Relaxed point defects in Zr6Sb2Ru (I4/mmm)

Each is one defect in a periodic cell, named by the atoms that it adds and removes. Nearby atoms may have rearranged, and its site needn't be the most stable one. Unless it was free, the lattice is the bulk crystal's, which may come from another functional.

One Sb vacancy (Ru6Sb11Zr36), relaxed in r2SCAN:
53
Lattice="4.3084 -8.6168 0 -2.1542 2.1542 11.0505 -10.771 -2.1542 -11.0505" pbc="T T T"
Zr -8.447 -6.021 -9.47
Zr -6.22 -8.335 -9.432
Sb -6.244 -6.11 -7.225
Zr -4.699 -8.905 -6.834
Zr -9.052 -4.041 -6.831
Zr -10.853 -2.156 -4.581
Zr -6.421 -6.467 -4.3
Zr -2.067 -6.449 -4.319
Zr -6.609 -2.327 -4.298
Sb -0.09 -8.749 -3.866
Sb -4.333 -8.634 -3.902
Sb -8.762 -4.408 -3.885
Sb -4.236 -4.324 -3.911
Zr -6.399 -8.198 -1.661
Zr -0.35 -6.595 -1.66
Zr -3.879 -6.392 -1.652
Zr -6.557 -4.524 -1.676
Zr -4.462 -2.316 -1.675
Zr -9.006 -2.239 -1.689
Zr -6.6 -0.423 -1.659
Zr 2.07 -8.832 -1.615
Zr -8.845 -6.59 -1.568
Zr -1.995 -3.88 -1.534
Ru -4.312 -0.086 -0.118
Ru -4.198 -8.438 -0.04
Ru -8.587 -4.202 -0.042
Ru 0.133 -4.585 0.131
Ru -4.214 -4.26 0.063
Ru -0.348 -0.002 0.245
Zr 1.225 -6.862 1.381
Zr -6.222 -3.678 1.517
Zr -11.008 -0.246 1.525
Zr -4.699 -6.449 1.626
Zr -1.952 -4.982 1.586
Zr -0.387 -2.308 1.596
Zr -3.496 -1.948 1.583
Zr -8.426 -1.818 1.556
Zr -6.178 0.232 1.646
Zr -0.605 0.006 3.375
Sb 0.183 -4.478 3.722
Sb -4.273 -4.341 3.778
Sb -8.634 0.054 3.85
Sb -3.826 0.078 3.84
Zr -6.093 -1.86 4.232
Zr -1.969 -6.54 4.283
Zr 2.581 -6.082 4.366
Zr -1.965 -2.59 4.41
Zr -0.186 -4.421 6.713
Zr -4.288 0.025 6.746
Sb 2.171 -6.438 7.244
Sb -2.173 -2.134 7.267
Zr -0.153 -2.451 9.418
Zr -1.718 0.164 9.486
